Relaxed structures from a DFT study of Si substituting for Al at the Σ3 (112)[1-10] symmetric tilt grain boundary in L12 Al3Sc

They can include metastable forms and reference structures, such as a clean host or a free molecule. Learned potentials proposed many of the starting structures, and made any amorphous part.

A periodic cell (Al179Sc60Si), relaxed in r2SCAN with the first 40 atoms held:
240
Lattice="11.5587 7.0782 0 -11.5587 7.0782 0 0 0 25.6101" pbc="T T T"
Sc 0 2.244 0.125
Sc 0 9.322 0.125
Al -7.167 4.613 0.354
Al -4.392 4.613 0.354
Al 4.392 4.613 0.354
Al 7.167 4.613 0.354
Al -1.486 4.699 0.416
Al 1.485 4.699 0.416
Al -1.486 11.777 0.416
Al 1.485 11.777 0.416
Sc -2.957 2.21 0.86
Sc 2.957 2.21 0.86
Al -5.78 9.195 0.866
Al 5.779 9.195 0.866
Sc -2.957 9.288 0.86
Sc 2.957 9.288 0.86
Al -10.169 7.025 1.826
Al -1.39 7.025 1.826
Al 1.39 7.025 1.826
Al 10.169 7.025 1.826
Al -7.186 6.944 1.862
Al -4.374 6.944 1.862
Al 4.373 6.943 1.862
Al 7.185 6.943 1.862
Al -5.78 4.835 23.697
Sc -2.883 4.805 23.654
Sc 2.883 4.805 23.654
Al 5.779 4.835 23.697
Sc -2.883 11.883 23.654
Sc 2.883 11.883 23.654
Al 0 4.733 23.753
Al 0 11.811 23.753
Al -9.997 7.127 24.718
Al -1.562 7.127 24.718
Al 1.562 7.127 24.718
Al 9.997 7.127 24.718
Al -7.208 7.172 24.718
Al -4.351 7.172 24.718
Al 4.351 7.172 24.718
Al 7.208 7.172 24.718
Al -2.899 4.571 2.746
Al 2.901 4.571 2.744
Al -2.899 11.648 2.743
Al 2.902 11.649 2.745
Sc -5.778 4.562 2.779
Sc 0.001 4.617 2.779
Sc 5.78 4.562 2.776
Sc 0.001 11.694 2.78
Al -1.421 2.22 3.409
Al 1.424 2.221 3.411
Al -1.42 9.296 3.409
Al 1.425 9.299 3.412
Al -7.222 9.278 3.469
Al -4.333 9.278 3.47
Al 4.336 9.278 3.471
Al 7.225 9.279 3.472
Sc -8.672 6.964 4.359
Al -5.778 6.959 4.355
Sc -2.881 6.964 4.359
Al 0.002 6.981 4.353
Sc 2.885 6.965 4.358
Al 5.781 6.961 4.353
Sc 8.679 6.966 4.353
Al 0.004 14.061 4.351
Al -7.222 4.609 5.232
Al -4.329 4.608 5.23
Al -1.442 4.621 5.226
Al 1.446 4.621 5.223
Al 4.332 4.608 5.221
Al 7.231 4.609 5.22
Al -1.443 11.699 5.225
Al 1.448 11.697 5.224
Al -2.878 2.252 5.989
Sc 0.004 2.258 5.977
Al 2.884 2.253 5.989
Sc -5.778 9.312 5.993
Al -2.878 9.329 5.983
Sc 0.002 9.334 5.978
Al 2.885 9.33 5.99
Sc 5.781 9.315 5.998
Al 7.236 6.955 6.845
Al -4.326 6.948 6.86
Al -10.114 6.965 6.869
Al -7.228 6.951 6.864
Al -1.44 6.968 6.875
Al 1.442 6.964 6.872
Al 4.333 6.95 6.86
Al 10.128 6.968 6.861
Al 5.781 4.582 7.718
Al 0.006 11.695 7.744
Al -5.776 4.589 7.759
Sc -2.893 4.611 7.773
Al 0.002 4.619 7.751
Sc 2.901 4.608 7.767
Sc -2.9 11.69 7.763
Sc 2.9 11.684 7.768
Al -4.329 9.281 8.445
Al -1.429 2.243 8.478
Al 1.436 2.246 8.481
Al -7.221 9.302 8.475
Al -1.434 9.325 8.482
Al 1.432 9.321 8.482
Al 4.336 9.284 8.476
Al 7.226 9.292 8.471
Sc 5.808 6.901 9.332
Sc -5.776 6.957 9.345
Al 2.914 6.947 9.389
Al -8.649 6.953 9.388
Al -2.904 6.969 9.401
Sc 0 6.979 9.408
Al 8.677 6.967 9.352
Sc 0.008 14.058 9.401
Si 7.195 4.658 10.301
Al -1.469 11.79 10.35
Al -1.504 4.695 10.384
Al 1.489 4.692 10.372
Al 1.503 11.771 10.372
Al -7.192 4.654 10.494
Al -4.358 4.658 10.502
Al 4.378 4.659 10.491
Sc -2.891 2.252 10.846
Sc -2.924 9.436 10.841
Al -0.002 2.342 10.948
Sc 2.89 2.278 10.852
Sc 2.882 9.347 10.85
Al 5.781 9.29 10.893
Al -5.772 9.358 10.899
Al -0.013 9.425 10.948
Al 7.203 6.879 11.883
Al -9.994 7.028 11.913
Al -7.2 6.99 11.919
Al -4.356 6.991 11.915
Al -1.577 7.048 11.91
Al 1.564 7.029 11.914
Al 4.351 6.979 11.919
Al 9.991 7.02 11.919
Sc -0.003 4.835 12.926
Sc -0.005 11.903 12.914
Al -1.487 2.372 13.217
Al 1.484 2.376 13.221
Al -7.162 9.546 13.165
Al -4.396 9.513 13.19
Al -1.498 9.459 13.218
Al 1.48 9.454 13.22
Al 4.393 9.531 13.157
Al 7.166 9.524 13.154
Al -5.777 4.948 13.661
Sc -2.96 4.861 13.659
Sc 2.953 4.863 13.666
Al 5.773 4.95 13.704
Sc -2.961 11.934 13.683
Sc 2.957 11.938 13.657
Al -10.172 7.124 14.628
Al -1.394 7.13 14.628
Al 1.386 7.128 14.632
Al 10.17 7.124 14.632
Al -7.186 7.205 14.665
Al -4.375 7.2 14.669
Al 4.369 7.207 14.673
Al 7.184 7.203 14.657
Al -2.901 2.503 15.547
Al 2.899 9.579 15.549
Sc -0.003 2.458 15.583
Al 2.896 2.503 15.553
Sc -0.004 9.537 15.583
Sc -5.785 9.585 15.598
Al -2.903 9.575 15.558
Sc 5.781 9.585 15.58
Al -1.425 4.854 16.212
Al 1.419 4.856 16.215
Al -1.424 11.93 16.222
Al 1.423 11.932 16.215
Al -7.224 4.87 16.273
Al -4.335 4.869 16.276
Al 4.329 4.872 16.285
Al 7.219 4.872 16.284
Al -0.001 0.092 17.156
Sc -8.676 7.186 17.162
Al -5.78 7.189 17.163
Sc -2.885 7.186 17.167
Al -0.003 7.172 17.157
Sc 2.88 7.188 17.165
Al 5.778 7.192 17.162
Sc 8.673 7.187 17.159
Al -1.447 2.455 18.026
Al 1.441 2.453 18.029
Al -7.23 9.541 18.038
Al -4.335 9.541 18.04
Al -1.445 9.532 18.03
Al 1.443 9.533 18.028
Al 4.331 9.543 18.032
Al 7.224 9.542 18.033
Sc -5.78 4.839 18.804
Al -2.883 4.821 18.794
Sc -0.002 4.82 18.782
Al 2.878 4.824 18.795
Sc 5.777 4.84 18.807
Al -2.883 11.901 18.795
Sc 0 11.897 18.783
Al 2.88 11.902 18.792
Al -10.121 7.188 19.675
Al -7.233 7.201 19.667
Al -4.328 7.201 19.668
Al -1.44 7.189 19.676
Al 1.437 7.189 19.676
Al 4.326 7.203 19.666
Al 7.23 7.203 19.665
Al 10.118 7.19 19.674
Sc -2.895 2.469 20.569
Al -0.002 2.46 20.554
Sc 2.891 2.469 20.572
Sc -2.895 9.547 20.572
Al -0.001 9.539 20.555
Sc 2.892 9.548 20.57
Al -5.781 9.565 20.56
Al 5.778 9.566 20.557
Al -1.433 4.834 21.284
Al 1.43 4.835 21.284
Al -7.229 4.858 21.278
Al -4.329 4.859 21.276
Al 4.328 4.859 21.279
Al 7.229 4.859 21.277
Al -1.433 11.912 21.285
Al 1.431 11.913 21.284
Sc -5.78 7.207 22.143
Sc 5.779 7.208 22.141
Sc -0.001 0.098 22.212
Al -8.657 7.202 22.191
Al -2.904 7.203 22.19
Sc 0 7.176 22.212
Al 2.902 7.203 22.191
Al 8.655 7.203 22.19
Al -1.495 2.383 23.179
Al 1.492 2.383 23.18
Al -1.495 9.462 23.18
Al 1.493 9.462 23.18
Al -7.201 9.494 23.291
Al -4.361 9.496 23.29
Al 4.358 9.495 23.288
Al 7.198 9.495 23.288

A slab (Al179Sc60Si, net moment 0.8 μB), relaxed in r2SCAN with the first 40 atoms held:
240
Lattice="11.5587 7.0782 0 -11.5587 7.0782 0 0 0 37.88" pbc="T T F"
Sc -2.837 4.815 17.928
Sc 2.929 4.818 17.918
Sc -2.837 11.892 17.928
Sc 2.929 11.896 17.918
Al -5.735 4.847 17.97
Al 0.047 4.75 18.023
Al 5.824 4.847 17.97
Al 0.047 11.828 18.023
Al -9.948 7.14 18.99
Al -1.516 7.138 18.99
Al 1.611 7.14 18.99
Al 10.043 7.139 18.99
Al -7.164 7.185 18.992
Al -4.304 7.18 18.992
Al 4.395 7.185 18.992
Al 7.255 7.18 18.992
Sc 0.047 2.251 20.009
Sc 0.047 9.329 20.009
Al -7.126 4.617 20.231
Al -4.346 4.615 20.234
Al 4.433 4.617 20.231
Al 7.213 4.615 20.234
Al -1.445 4.704 20.295
Al 1.534 4.707 20.292
Al -1.445 11.782 20.295
Al 1.534 11.785 20.292
Sc -2.911 2.212 20.728
Sc 2.998 2.212 20.741
Al -5.736 9.197 20.747
Al 5.823 9.198 20.747
Sc -2.911 9.29 20.728
Sc 2.998 9.29 20.741
Al -7.139 6.947 21.748
Al 4.42 6.946 21.748
Al -10.132 7.026 21.709
Al -1.352 7.026 21.714
Al 1.427 7.026 21.709
Al 10.207 7.026 21.714
Al -4.331 6.947 21.751
Al 7.228 6.947 21.751
Al -2.56 7.113 6.483
Al 9.001 7.112 6.481
Al 0.11 0.626 6.584
Al 0.108 7.709 6.586
Al -5.495 7.108 6.699
Al 6.068 7.107 6.699
Al 1.716 2.564 7.125
Al 1.72 9.642 7.124
Al -1.655 2.512 7.182
Al -7.133 9.399 7.236
Al 4.429 9.4 7.234
Al -1.66 9.592 7.182
Al -4.279 9.436 7.282
Al 7.283 9.434 7.282
Sc -0.05 4.977 7.473
Sc -0.05 12.053 7.475
Al -5.76 4.738 7.982
Al 5.797 4.739 7.982
Sc 3.021 4.818 8.02
Sc 3.022 11.898 8.019
Sc -2.983 4.816 8.106
Sc -2.985 11.895 8.106
Al -10.012 7.201 8.794
Al 1.546 7.201 8.794
Al -7.165 7.205 8.936
Al -1.417 7.204 8.917
Al 4.394 7.205 8.935
Al 10.143 7.204 8.917
Al -4.236 7.224 9.043
Al 7.322 7.224 9.044
Sc 0.057 2.498 9.683
Al 2.95 2.455 9.707
Al 2.951 9.534 9.706
Sc 0.058 9.576 9.682
Al -2.844 2.459 9.78
Sc -5.725 9.545 9.846
Al -2.844 9.538 9.78
Sc 5.834 9.545 9.845
Al -1.358 4.869 10.49
Al 1.458 4.877 10.461
Al -1.358 11.948 10.489
Al 1.458 11.955 10.46
Al -7.194 4.841 10.57
Al -4.292 4.839 10.613
Al 4.365 4.841 10.57
Al 7.267 4.839 10.613
Al 0.062 0.139 11.379
Sc -8.629 7.206 11.429
Al 0.062 7.217 11.379
Sc 2.93 7.207 11.429
Al -5.74 7.195 11.454
Sc -2.831 7.193 11.476
Al 5.819 7.195 11.454
Sc 8.727 7.193 11.476
Al 1.485 2.496 12.232
Al 1.485 9.574 12.231
Al -1.378 2.487 12.254
Al -7.184 9.548 12.297
Al -4.282 9.548 12.312
Al 4.375 9.548 12.297
Al 7.276 9.547 12.312
Al -1.378 9.565 12.253
Sc -5.737 4.84 13.09
Al -2.827 4.825 13.088
Al 2.92 4.835 13.066
Sc 5.822 4.84 13.09
Sc 0.051 4.854 13.052
Al -2.826 11.903 13.088
Sc 0.051 11.933 13.052
Al 2.92 11.913 13.066
Al -10.071 7.217 13.929
Al -7.194 7.213 13.937
Al -1.385 7.216 13.943
Al 1.488 7.218 13.929
Al 4.365 7.213 13.937
Al 10.174 7.216 13.943
Al -4.278 7.213 13.951
Al 7.281 7.213 13.951
Sc -2.842 2.479 14.847
Al 0.047 2.481 14.798
Sc 2.936 2.484 14.834
Al -5.735 9.572 14.82
Sc -2.842 9.557 14.847
Al 0.047 9.559 14.798
Sc 2.936 9.562 14.834
Al 5.824 9.572 14.82
Al -7.185 4.869 15.548
Al 1.477 4.853 15.547
Al 4.373 4.87 15.548
Al 1.477 11.931 15.547
Al -1.383 4.849 15.555
Al -4.281 4.866 15.556
Al 7.277 4.866 15.556
Al -1.383 11.928 15.555
Sc -5.735 7.218 16.415
Sc 5.824 7.219 16.415
Sc 0.047 0.117 16.476
Al -8.611 7.218 16.455
Al -2.857 7.215 16.464
Sc 0.047 7.196 16.475
Al 2.948 7.219 16.455
Al 8.702 7.215 16.465
Al -1.448 2.395 17.455
Al 1.544 2.396 17.451
Al -1.449 9.473 17.455
Al 1.544 9.474 17.451
Al -7.156 9.506 17.56
Al -4.309 9.503 17.573
Al 4.403 9.506 17.56
Al 7.25 9.503 17.575
Al -2.857 4.575 22.626
Al 2.943 4.574 22.623
Al -2.855 11.654 22.624
Al 2.944 11.65 22.624
Sc -5.739 4.563 22.658
Sc 0.046 4.616 22.652
Sc 5.82 4.563 22.655
Sc 0.047 11.693 22.652
Al -1.382 2.222 23.289
Al 1.465 2.219 23.29
Al -4.288 9.279 23.346
Al -1.381 9.3 23.289
Al 1.466 9.297 23.294
Al -7.177 9.279 23.352
Al 4.384 9.28 23.358
Al 7.269 9.28 23.353
Sc -8.63 6.971 24.236
Al -5.73 6.962 24.233
Al 0.037 6.984 24.225
Sc 2.929 6.974 24.238
Al 5.829 6.966 24.234
Al 0.037 14.062 24.223
Sc -2.843 6.969 24.262
Sc 8.717 6.972 24.262
Al -7.179 4.608 25.115
Al -4.292 4.609 25.105
Al -1.398 4.61 25.093
Al 1.489 4.611 25.101
Al 4.38 4.611 25.107
Al 7.267 4.612 25.097
Al -1.398 11.688 25.087
Al 1.488 11.688 25.104
Al -2.839 2.235 25.9
Sc 0.037 2.248 25.861
Al 2.93 2.242 25.901
Sc -5.723 9.317 25.867
Al -2.837 9.314 25.883
Sc 0.034 9.325 25.866
Al 2.932 9.32 25.921
Sc 5.836 9.321 25.886
Al -10.11 6.965 26.729
Al -7.138 6.957 26.73
Al 1.447 6.963 26.73
Al 4.417 6.965 26.73
Al -4.29 6.955 26.799
Al -1.399 6.961 26.797
Al 7.271 6.961 26.796
Al 10.163 6.961 26.79
Sc -2.838 4.561 27.549
Sc -2.845 11.64 27.54
Al 0.035 4.579 27.644
Sc 2.938 4.622 27.611
Al 5.843 4.595 27.618
Al 0.023 11.658 27.642
Sc 2.927 11.699 27.617
Al -5.717 4.595 27.663
Al 1.453 2.266 28.448
Al -7.139 9.348 28.387
Al -4.314 9.31 28.404
Al -1.371 2.22 28.456
Al -1.391 9.298 28.462
Al 1.436 9.343 28.45
Al 7.253 9.308 28.463
Al 4.421 9.358 28.452
Al -8.625 7.106 28.985
Al 2.933 7.117 28.988
Al -2.84 6.845 29.34
Al 8.719 6.861 29.316
Sc 0.094 6.935 29.368
Sc -5.774 6.988 29.388
Sc 5.784 6.957 29.364
Sc 0.084 14.012 29.367
Al 4.547 4.489 30.143
Al -7.061 4.498 30.202
Al -4.26 4.543 30.187
Al -1.41 4.524 30.186
Al 1.392 4.473 30.195
Al 7.269 4.557 30.155
Al 1.335 11.547 30.188
Al -1.464 11.606 30.194
Si -5.703 9.453 30.741
Sc -2.832 2.105 30.915
Sc 3.035 2.1 30.901
Al 0.046 2.317 30.936
Sc -2.947 9.192 30.889
Sc 2.924 9.189 30.928
Al -0.036 9.396 30.942
Al 5.856 9.418 30.94
Al -8.683 6.214 31.397
Al 2.986 6.199 31.396

A slab (Al179Sc60Si, net moment 0.7 μB), relaxed in r2SCAN with the first 40 atoms held:
240
Lattice="11.5587 7.0782 0 -11.5587 7.0782 0 0 0 37.88" pbc="T T F"
Sc -2.837 4.815 17.928
Sc 2.929 4.818 17.918
Sc -2.837 11.892 17.928
Sc 2.929 11.896 17.918
Al -5.735 4.847 17.97
Al 0.047 4.75 18.023
Al 5.824 4.847 17.97
Al 0.047 11.828 18.023
Al -9.948 7.14 18.99
Al -1.516 7.138 18.99
Al 1.611 7.14 18.99
Al 10.043 7.139 18.99
Al -7.164 7.185 18.992
Al -4.304 7.18 18.992
Al 4.395 7.185 18.992
Al 7.255 7.18 18.992
Sc 0.047 2.251 20.009
Sc 0.047 9.329 20.009
Al -7.126 4.617 20.231
Al -4.346 4.615 20.234
Al 4.433 4.617 20.231
Al 7.213 4.615 20.234
Al -1.445 4.704 20.295
Al 1.534 4.707 20.292
Al -1.445 11.782 20.295
Al 1.534 11.785 20.292
Sc -2.911 2.212 20.728
Sc 2.998 2.212 20.741
Al -5.736 9.197 20.747
Al 5.823 9.198 20.747
Sc -2.911 9.29 20.728
Sc 2.998 9.29 20.741
Al -7.139 6.947 21.748
Al 4.42 6.946 21.748
Al -10.132 7.026 21.709
Al -1.352 7.026 21.714
Al 1.427 7.026 21.709
Al 10.207 7.026 21.714
Al -4.331 6.947 21.751
Al 7.228 6.947 21.751
Al -2.495 7.131 6.463
Al 8.978 7.14 6.478
Al 0.109 0.584 6.579
Al 0.201 7.859 6.637
Al -5.486 7.1 6.707
Al 6.039 7.141 6.696
Al 1.677 2.572 7.119
Al -1.615 2.529 7.18
Al -7.151 9.391 7.232
Al -1.71 9.609 7.178
Al -4.3 9.441 7.279
Al 4.363 9.367 7.275
Al 7.306 9.447 7.273
Si 1.747 9.68 7.286
Sc -0.035 5.06 7.449
Sc -0.021 11.981 7.469
Al -5.771 4.701 7.937
Sc 3.015 4.809 8.026
Al 5.793 4.751 7.979
Sc -2.983 4.837 8.085
Sc -2.983 11.908 8.102
Sc 3.013 11.867 8.055
Al -10.013 7.189 8.79
Al 1.584 7.198 8.816
Al -7.163 7.196 8.934
Al -1.423 7.226 8.925
Al 10.156 7.2 8.903
Al -4.24 7.235 9.048
Al 4.405 7.19 8.953
Al 7.327 7.234 9.028
Al 2.947 2.448 9.703
Sc 0.063 2.501 9.682
Al 2.961 9.532 9.749
Sc 0.066 9.572 9.686
Al -2.835 2.468 9.768
Sc -5.733 9.55 9.844
Al -2.848 9.547 9.779
Sc 5.837 9.545 9.841
Al -1.357 4.878 10.483
Al 1.458 4.877 10.467
Al -1.355 11.947 10.485
Al 1.461 11.955 10.486
Al -7.186 4.843 10.576
Al -4.287 4.842 10.605
Al 4.361 4.839 10.574
Al 7.264 4.843 10.608
Al 0.063 0.139 11.378
Sc -8.626 7.207 11.428
Al 0.061 7.218 11.387
Sc 2.928 7.209 11.437
Al -5.738 7.197 11.454
Sc -2.831 7.198 11.477
Al 5.821 7.197 11.452
Sc 8.729 7.195 11.467
Al -1.378 2.488 12.248
Al 1.486 2.495 12.23
Al 1.481 9.572 12.246
Al -7.184 9.547 12.298
Al 4.382 9.546 12.304
Al 7.279 9.548 12.31
Al -4.284 9.551 12.311
Al -1.38 9.568 12.254
Sc -5.733 4.84 13.089
Al -2.826 4.826 13.084
Al 2.919 4.834 13.069
Sc 5.822 4.842 13.089
Sc 0.05 4.854 13.051
Al -2.829 11.908 13.087
Sc 0.047 11.932 13.056
Al 2.921 11.913 13.067
Al -10.071 7.218 13.929
Al -7.194 7.214 13.937
Al -1.384 7.217 13.944
Al 1.486 7.217 13.936
Al 4.367 7.214 13.94
Al 7.283 7.214 13.95
Al 10.173 7.217 13.94
Al -4.277 7.214 13.95
Sc -2.841 2.479 14.845
Al 0.047 2.479 14.796
Sc 2.935 2.484 14.834
Al -5.736 9.573 14.821
Sc -2.844 9.559 14.849
Al 0.046 9.559 14.802
Sc 2.937 9.562 14.839
Al 5.826 9.572 14.821
Al -7.183 4.869 15.549
Al 1.476 4.852 15.548
Al 4.373 4.87 15.548
Al 1.477 11.932 15.548
Al -1.383 4.849 15.555
Al -4.28 4.866 15.555
Al 7.277 4.868 15.555
Al -1.384 11.93 15.555
Sc -5.734 7.219 16.414
Sc 5.824 7.219 16.416
Sc 0.047 0.118 16.475
Al -8.611 7.219 16.455
Al -2.857 7.216 16.465
Sc 0.046 7.196 16.478
Al 2.948 7.218 16.456
Al 8.702 7.215 16.463
Al -1.449 2.395 17.455
Al 1.544 2.396 17.45
Al -1.45 9.473 17.457
Al 1.544 9.474 17.453
Al -7.156 9.506 17.56
Al -4.31 9.504 17.574
Al 4.403 9.507 17.562
Al 7.25 9.504 17.573
Al -2.857 4.576 22.625
Al 2.944 4.574 22.624
Al -2.857 11.655 22.625
Al 2.944 11.652 22.623
Sc -5.739 4.563 22.656
Sc 0.046 4.615 22.651
Sc 5.82 4.563 22.656
Sc 0.046 11.694 22.651
Al -1.382 2.222 23.289
Al 1.465 2.22 23.291
Al -1.382 9.3 23.288
Al 1.465 9.298 23.291
Al 7.269 9.28 23.35
Al -7.175 9.281 23.356
Al -4.29 9.28 23.35
Al 4.384 9.281 23.355
Sc -8.63 6.974 24.237
Al -5.73 6.966 24.233
Al 0.036 6.984 24.223
Sc 2.929 6.974 24.236
Al 5.829 6.966 24.233
Al 0.036 14.063 24.223
Sc -2.843 6.971 24.262
Sc 8.715 6.971 24.262
Al -7.177 4.61 25.11
Al -4.293 4.61 25.101
Al -1.399 4.611 25.089
Al 1.488 4.612 25.101
Al 4.381 4.61 25.111
Al 7.265 4.61 25.101
Al -1.399 11.69 25.089
Al 1.488 11.691 25.1
Al -2.841 2.235 25.895
Sc 0.035 2.249 25.861
Al 2.933 2.244 25.914
Sc -5.723 9.32 25.879
Al -2.841 9.313 25.895
Sc 0.035 9.328 25.86
Al 2.933 9.321 25.914
Sc 5.836 9.32 25.879
Al -10.11 6.968 26.729
Al -7.14 6.963 26.732
Al 1.447 6.967 26.727
Al 4.42 6.963 26.73
Al -4.29 6.959 26.797
Al -1.399 6.962 26.791
Al 7.269 6.959 26.797
Al 10.16 6.962 26.791
Sc -2.844 4.563 27.541
Sc -2.843 11.641 27.541
Al -5.717 4.586 27.649
Al 0.028 4.587 27.639
Sc 2.933 4.628 27.611
Al 5.842 4.586 27.649
Al 0.029 11.666 27.639
Sc 2.933 11.706 27.606
Al 1.449 2.272 28.44
Al -1.379 9.305 28.45
Al -7.139 9.351 28.442
Al 1.448 9.353 28.439
Al 4.421 9.354 28.441
Al -1.379 2.227 28.451
Al -4.305 9.303 28.456
Al 7.253 9.302 28.455
Al -8.625 7.11 28.994
Al 2.934 7.119 28.986
Al -2.843 6.848 29.329
Al 8.714 6.848 29.329
Sc -5.773 6.953 29.366
Sc 0.09 6.952 29.363
Sc 5.784 6.954 29.366
Sc 0.088 14.031 29.363
Al -7.061 4.492 30.185
Al -4.262 4.541 30.177
Al -1.427 4.542 30.18
Al 1.361 4.489 30.178
Al 4.506 4.487 30.185
Al 7.3 4.541 30.177
Al -1.425 11.62 30.179
Al 1.369 11.572 30.178
Sc -2.842 2.107 30.911
Sc 2.938 2.117 30.923
Al 0.012 2.338 30.923
Sc -2.839 9.185 30.911
Sc 2.938 9.193 30.922
Al -5.699 9.415 30.929
Al 0.014 9.418 30.922
Al 5.857 9.418 30.928
Al -8.632 6.221 31.41
Al 2.927 6.216 31.394
